Relaxed crystal structures

PdPtSe2 (Pmna), relaxed in r2SCAN+rVV10:
{"group": "Pmna", "cell": {"a": 6.468, "b": 5.173, "c": 5.125}, "sites": [["Pd", "2a", 0, 0, 0], ["Pt", "2c", 0.5, 0.5, 0], ["Se", "4g", 0.25, 0.2506, 0.25]]}

Pt4Se3S (P-42m), relaxed in r2SCAN+rVV10:
{"group": "P-42m", "cell": {"a": 5.092, "c": 6.364}, "sites": [["Pt", "4n", 0.2457, 0.2457, 0.2449], ["S", "1a", 0, 0, 0], ["Se", "1b", 0.5, 0.5, 0.5], ["Se", "1c", 0, 0, 0.5], ["Se", "1d", 0.5, 0.5, 0]]}
